Relaxed structures: Fm-3m RbF(100) on Pm-3m SrTiO3(100)

1 cell of RbF(100) on 1 of SrTiO3(100), with [01-1] along [010]; the film is strained by −1.2% and −1.2% in the plane and +0.8% along its normal. The learned potential PET-MAD placed the film on the substrate, for up to three pairs of terminations. DFT then relaxed up to 6 Å on each side of the interface, with the rest of the substrate held and the rest of the film rigid, and the same atoms of each slab alone.

The interface (7 F, 15 O, 7 Rb, 5 Sr and 5 Ti atoms), relaxed in r2SCAN+rVV10:
39
Lattice="3.902 0 0 0 3.902 0 0 0 50.4" pbc="T T F"
O 1.948 1.948 6.917
Sr 0.004 0.002 7.126
Ti 1.952 1.952 8.818
O 3.901 1.949 8.863
O 1.95 3.9 8.862
O 1.95 1.949 10.829
Sr 0.002 0.001 10.871
O 1.951 0 12.764
O 0 1.951 12.764
Ti 1.951 1.951 12.764
Sr 0 0 14.715
O 1.951 1.951 14.715
O 1.951 0 16.666
O 0 1.951 16.666
Ti 1.951 1.951 16.666
Sr 0 0 18.617
O 1.951 1.951 18.617
O 3.889 1.942 20.557
Ti 1.977 1.972 20.553
O 1.937 3.893 20.556
O 1.935 1.939 22.513
Sr 0.023 0.02 22.553
O 3.872 1.937 24.423
Ti 2.007 1.993 24.404
O 1.928 3.882 24.422
F 1.946 1.947 26.493
Rb 0.005 0.004 26.575
F 3.899 0.002 29.426
Rb 1.948 1.952 29.364
Rb 3.9 0.002 32.197
F 1.949 1.953 32.197
F 3.9 0.002 35.013
Rb 1.949 1.953 35.013
Rb 3.9 0.002 37.828
F 1.949 1.953 37.828
Rb 1.957 1.961 40.639
F 0.002 0.009 40.672
F 1.948 1.954 43.407
Rb 3.9 0.003 43.466

The strained slab of Fm-3m RbF(100) alone (7 F and 7 Rb atoms), relaxed in r2SCAN+rVV10:
14
Lattice="3.902 0 0 0 3.902 0 0 0 30.24" pbc="T T F"
Rb 3.9 0.003 6.666
F 1.948 1.954 6.724
F 3.899 0.004 9.465
Rb 1.949 1.954 9.496
Rb 3.9 0.002 12.305
F 1.949 1.953 12.305
F 3.9 0.002 15.121
Rb 1.949 1.953 15.121
Rb 3.9 0.002 17.937
F 1.949 1.953 17.937
Rb 1.958 1.961 20.747
F 0.002 0.009 20.781
F 1.949 1.954 23.516
Rb 3.9 0.003 23.574

The interface (7 F, 15 O, 7 Rb, 5 Sr and 5 Ti atoms), relaxed in r2SCAN+rVV10:
39
Lattice="3.902 0 0 0 3.902 0 0 0 50.4" pbc="T T F"
O 1.989 0.035 6.654
Ti 1.89 1.905 6.748
O 0.046 1.979 6.66
Sr 3.867 3.886 8.488
O 1.97 1.957 8.588
O 1.979 0.001 10.539
O 0.022 1.952 10.539
Ti 1.908 1.948 10.556
Sr 0 0 12.478
O 1.951 1.951 12.478
O 1.951 0 14.429
O 0 1.951 14.429
Ti 1.951 1.951 14.429
Sr 0 0 16.38
O 1.951 1.951 16.38
O 1.951 0 18.331
O 0 1.951 18.331
Ti 1.951 1.951 18.331
Sr 0 3.901 20.241
O 1.951 1.951 20.275
O 1.951 0 22.233
O 0 1.95 22.233
Ti 1.95 1.95 22.265
Sr 3.901 3.9 24.009
O 1.951 1.951 24.188
F 0 3.899 26.608
Rb 1.951 1.948 26.846
Rb 0.011 3.9 29.589
F 1.962 1.949 29.662
Rb 1.969 1.941 32.426
F 0.018 3.892 32.426
F 1.969 1.941 35.242
Rb 0.018 3.892 35.242
Rb 1.969 1.941 38.057
F 0.018 3.892 38.057
F 1.973 1.948 40.901
Rb 0.027 3.9 40.868
F 0.018 3.893 43.637
Rb 1.969 1.942 43.695
